Relaxed structures: Pt7In3

Hydrostatic pressure was applied to Pt7In3. The atoms and the lattice relaxed at each pressure.

Pt7In3 (C2/m), at 2.5 GPa, relaxed in r2SCAN (VASP):
{"group": "C2/m", "cell": {"a": 14.522, "b": 4.065, "c": 5.699, "beta": 103.44}, "sites": [["In", "2c", 0, 0, 0.5], ["In", "4i", 0.1948, 0, 0.1209], ["Pt", "2a", 0, 0, 0], ["Pt", "4i", 0.0977, 0.5, 0.312], ["Pt", "4i", 0.1042, 0.5, 0.8167], ["Pt", "4i", 0.201, 0, 0.6111]]}

Pt7In3 (C2/m), at 2.5 GPa, relaxed in PBEsol (GPAW):
{"group": "C2/m", "cell": {"a": 14.426, "b": 4.038, "c": 5.658, "beta": 103.46}, "sites": [["In", "2c", 0, 0, 0.5], ["In", "4i", 0.1949, 0, 0.1199], ["Pt", "2a", 0, 0, 0], ["Pt", "4i", 0.0979, 0.5, 0.3124], ["Pt", "4i", 0.1038, 0.5, 0.8163], ["Pt", "4i", 0.2011, 0, 0.6108]]}

Pt7In3 (C2/m), at 5 GPa, relaxed in r2SCAN (VASP):
{"group": "C2/m", "cell": {"a": 14.47, "b": 4.05, "c": 5.676, "beta": 103.41}, "sites": [["In", "2c", 0, 0, 0.5], ["In", "4i", 0.1949, 0, 0.1202], ["Pt", "2a", 0, 0, 0], ["Pt", "4i", 0.0978, 0.5, 0.3119], ["Pt", "4i", 0.1041, 0.5, 0.8163], ["Pt", "4i", 0.201, 0, 0.611]]}

Pt7In3 (C2/m), at 5 GPa, relaxed in PBEsol (GPAW):
{"group": "C2/m", "cell": {"a": 14.375, "b": 4.023, "c": 5.637, "beta": 103.43}, "sites": [["In", "2c", 0, 0, 0.5], ["In", "4i", 0.195, 0, 0.1193], ["Pt", "2a", 0, 0, 0], ["Pt", "4i", 0.0979, 0.5, 0.3122], ["Pt", "4i", 0.1038, 0.5, 0.816], ["Pt", "4i", 0.2011, 0, 0.6107]]}

Pt7In3 (C2/m), at 10 GPa, relaxed in r2SCAN (VASP):
{"group": "C2/m", "cell": {"a": 14.374, "b": 4.022, "c": 5.635, "beta": 103.36}, "sites": [["In", "2c", 0, 0, 0.5], ["In", "4i", 0.1952, 0, 0.1191], ["Pt", "2a", 0, 0, 0], ["Pt", "4i", 0.0978, 0.5, 0.3116], ["Pt", "4i", 0.1039, 0.5, 0.8158], ["Pt", "4i", 0.2011, 0, 0.6109]]}

Pt7In3 (C2/m), at 10 GPa, relaxed in PBEsol (GPAW):
{"group": "C2/m", "cell": {"a": 14.281, "b": 3.996, "c": 5.597, "beta": 103.38}, "sites": [["In", "2c", 0, 0, 0.5], ["In", "4i", 0.1953, 0, 0.1184], ["Pt", "2a", 0, 0, 0], ["Pt", "4i", 0.0979, 0.5, 0.3119], ["Pt", "4i", 0.1036, 0.5, 0.8156], ["Pt", "4i", 0.2012, 0, 0.6105]]}
